Relaxed structures: Pm-3m HoTl(100) on Fm-3m ZrN(100)

4 cells of HoTl(100) on 5 of ZrN(100), with [001] along [01-3]; the film is strained by −2.9% and −2.9% in the plane and +6.4% along its normal. The learned potential PET-MAD placed the film on the substrate, for up to three pairs of terminations. DFT then relaxed up to 6 Å on each side of the interface, with the rest of the substrate held and the rest of the film rigid, and the same atoms of each slab alone.

The strained slab of Pm-3m HoTl(100) alone (16 Ho and 16 Tl atoms), relaxed in r2SCAN+rVV10:
32
Lattice="3.2387 6.4773 0 -6.4773 3.2387 0 0 0 28" pbc="T T F"
Ho -2.404 2.445 6.923
Ho -5.643 4.064 6.923
Ho -0.785 5.684 6.923
Ho -4.024 7.303 6.923
Tl 0.025 3.257 9.008
Tl -3.213 4.876 9.008
Tl 1.644 6.495 9.008
Tl -1.594 8.115 9.008
Ho -2.403 2.447 11.033
Ho -5.642 4.067 11.033
Ho -0.784 5.686 11.033
Ho -4.023 7.305 11.033
Tl 0.026 3.257 13.115
Tl -3.213 4.876 13.115
Tl 1.645 6.495 13.115
Tl -1.594 8.115 13.115
Ho -2.403 2.447 15.1
Ho -5.642 4.067 15.1
Ho -0.784 5.686 15.1
Ho -4.023 7.305 15.1
Tl 0.028 3.261 17.136
Tl -3.21 4.88 17.136
Tl 1.647 6.499 17.136
Tl -1.591 8.119 17.136
Ho -2.404 2.447 19.103
Ho -5.643 4.066 19.103
Ho -0.784 5.686 19.103
Ho -4.023 7.305 19.103
Tl 0.027 3.254 20.954
Tl -3.211 4.874 20.954
Tl 1.647 6.493 20.954
Tl -1.592 8.112 20.954

The interface (16 Ho, 30 N, 16 Tl and 30 Zr atoms), relaxed in r2SCAN+rVV10:
92
Lattice="3.2387 6.4773 0 -6.4773 3.2387 0 0 0 43.2" pbc="T T F"
N -6.473 3.24 7.495
N -3.234 3.24 7.495
N 0.004 3.24 7.495
N -3.234 6.478 7.495
N 0.004 6.478 7.495
Zr -1.618 1.62 7.698
Zr -4.856 4.858 7.698
Zr -1.618 4.858 7.698
Zr 1.621 4.858 7.698
Zr -1.618 8.097 7.698
N -1.617 1.619 9.85
N -4.856 4.857 9.85
N -1.617 4.857 9.85
N 1.621 4.857 9.85
N -1.617 8.096 9.85
Zr -3.239 3.237 9.882
Zr -0.001 3.237 9.882
Zr -3.239 6.476 9.882
Zr 0 6.476 9.882
Zr 3.238 6.476 9.882
N 0 0 12.159
Zr -1.619 1.619 12.159
N -3.239 3.239 12.159
N 0 3.239 12.159
Zr -4.858 4.858 12.159
Zr -1.619 4.858 12.159
Zr 1.619 4.858 12.159
N -3.239 6.477 12.159
N 0 6.477 12.159
Zr -1.619 8.097 12.159
Zr 0 0 14.449
N -1.619 1.619 14.449
Zr -3.239 3.239 14.449
Zr 0 3.239 14.449
N -4.858 4.858 14.449
N -1.619 4.858 14.449
N 1.619 4.858 14.449
Zr -3.239 6.477 14.449
Zr 0 6.477 14.449
N -1.619 8.097 14.449
Zr -1.614 1.614 16.74
Zr -4.862 4.851 16.742
Zr -1.622 4.861 16.724
Zr 1.627 4.862 16.74
Zr -1.627 8.103 16.742
N -3.234 3.24 16.811
N -0.003 3.243 16.802
N -3.237 6.473 16.811
N -0.003 6.475 16.8
N 3.238 6.477 16.838
N -1.635 1.603 18.957
N 1.628 4.832 18.956
N -4.884 4.877 18.958
N -1.618 4.863 18.974
Zr -0.024 6.486 19.05
N -1.587 8.114 18.957
Zr -3.21 3.232 19.067
Zr 0.008 3.263 19.05
Zr -3.246 6.453 19.073
Zr 3.229 6.472 19.116
Tl -4.248 4.227 21.832
Tl -2.476 7.63 21.831
Tl -0.863 2.433 21.876
Tl 0.942 5.864 21.88
Ho -1.665 5.053 23.382
Ho -3.285 1.808 23.717
Ho 1.574 3.409 23.704
Ho -0.034 0.17 23.849
Tl -0.853 2.684 25.7
Tl -4.007 4.24 25.698
Tl 0.698 5.84 25.703
Tl -2.464 7.391 25.704
Ho -0.039 0.18 27.698
Ho -3.277 1.799 27.698
Ho 1.581 3.419 27.698
Ho -1.658 5.038 27.698
Tl -0.848 2.609 29.683
Tl -4.087 4.228 29.683
Tl 0.771 5.848 29.683
Tl -2.468 7.467 29.683
Ho -0.037 0.181 31.721
Ho -3.276 1.8 31.721
Ho 1.582 3.419 31.721
Ho -1.657 5.039 31.721
Tl -0.851 2.606 33.834
Tl -4.09 4.226 33.834
Tl 0.768 5.845 33.834
Tl -2.47 7.464 33.834
Ho -0.043 0.172 35.743
Ho -3.281 1.791 35.743
Ho 1.577 3.411 35.743
Ho -1.662 5.03 35.743

The strained slab of Pm-3m HoTl(100) alone (16 Ho and 16 Tl atoms), relaxed in r2SCAN+rVV10:
32
Lattice="3.2387 6.4773 0 -6.4773 3.2387 0 0 0 28" pbc="T T F"
Tl -0.829 2.557 7.096
Tl -4.123 4.204 7.095
Tl 0.819 5.852 7.097
Tl -2.476 7.499 7.096
Ho -1.652 5.028 8.796
Ho -3.272 1.79 8.879
Ho 1.587 3.408 8.878
Ho -0.033 0.17 8.964
Tl -0.853 2.629 10.891
Tl -4.051 4.229 10.891
Tl 0.747 5.827 10.891
Tl -2.452 7.427 10.891
Ho -0.033 0.17 12.903
Ho -3.272 1.789 12.903
Ho 1.586 3.408 12.903
Ho -1.652 5.028 12.903
Tl -0.843 2.599 14.888
Tl -4.081 4.218 14.888
Tl 0.777 5.837 14.888
Tl -2.462 7.457 14.888
Ho -0.032 0.17 16.926
Ho -3.271 1.79 16.926
Ho 1.587 3.409 16.926
Ho -1.651 5.028 16.926
Tl -0.845 2.596 19.039
Tl -4.084 4.215 19.039
Tl 0.774 5.835 19.039
Tl -2.465 7.454 19.039
Ho -0.037 0.162 20.948
Ho -3.276 1.781 20.948
Ho 1.582 3.4 20.948
Ho -1.656 5.02 20.948
